Relaxed surfaces of BeZn4S5 (I-4)

Miller indices refer to the conventional cell with roughly a = 8.3 Å, c = 5.3 Å. A slab's termination, or an adsorbate's site, needn't be the most stable one. Unless it was free, the lattice is the bulk crystal's, which may come from another functional.

A (110) slab (6 Be, 30 S and 24 Zn atoms), relaxed in r2SCAN+rVV10 with the first 32 atoms held:
60
Lattice="6.4423 0 0 2.1283 9.6208 0 0 0 31.5751" pbc="T T F"
S 2.143 2.405 11.555
S 6.428 7.216 11.555
Zn 1.037 0.466 12.161
Zn 5.322 5.276 12.161
S 5.343 1.066 12.848
S 3.186 5.876 12.848
Zn 2.157 3.855 13.357
Zn 6.443 8.665 13.357
S 6.369 4.186 13.927
S 4.212 8.996 13.927
Be 5.364 2.405 14.494
Be 3.207 7.216 14.494
S 3.366 2.839 15.061
S 7.651 7.65 15.061
Zn 2.129 0.953 15.631
Zn 6.414 5.764 15.631
S 6.378 1.53 16.139
S 4.221 6.34 16.139
Zn 3.248 4.346 16.826
Zn 7.533 9.157 16.826
S 3.221 0 17.433
S 1.064 4.81 17.433
Zn 6.401 2.871 18.039
Zn 4.244 7.682 18.039
S 4.264 3.471 18.727
S 2.107 8.281 18.727
Zn 3.236 1.45 19.235
Zn 7.521 6.26 19.235
S 1.005 1.781 19.805
S 5.29 6.591 19.805
Be 0 0 20.372
Be 4.285 4.81 20.372
S 4.369 3.626 6.829
Zn 3.35 1.967 7.789
S 5.083 6.759 7.843
S 1.073 1.769 7.953
Zn 6.981 5.821 8.075
Be 4.277 4.83 8.378
Be 0.126 0.376 9
S 4.516 0.439 9.156
S 2.278 5.203 9.209
Zn 0.993 3.244 9.712
Zn 5.39 8.142 9.675
S 5.277 3.981 10.237
S 3.19 8.711 10.279
Zn 4.335 1.972 10.946
Zn 2.15 6.741 10.972
S 4.44 0.446 20.952
S 2.271 5.269 20.978
Zn 1.133 3.262 21.569
Zn 5.37 8.193 21.556
S 5.237 3.712 21.92
S 3.189 8.842 22.059
Zn 1.871 7.056 22.36
Zn 4.156 1.682 23.04
Zn 5.775 5.4 23.097
S 2.109 2.604 23.487
S 6.425 7.372 23.559
Zn 0.638 0.95 23.751
S 5.201 0.845 24.786
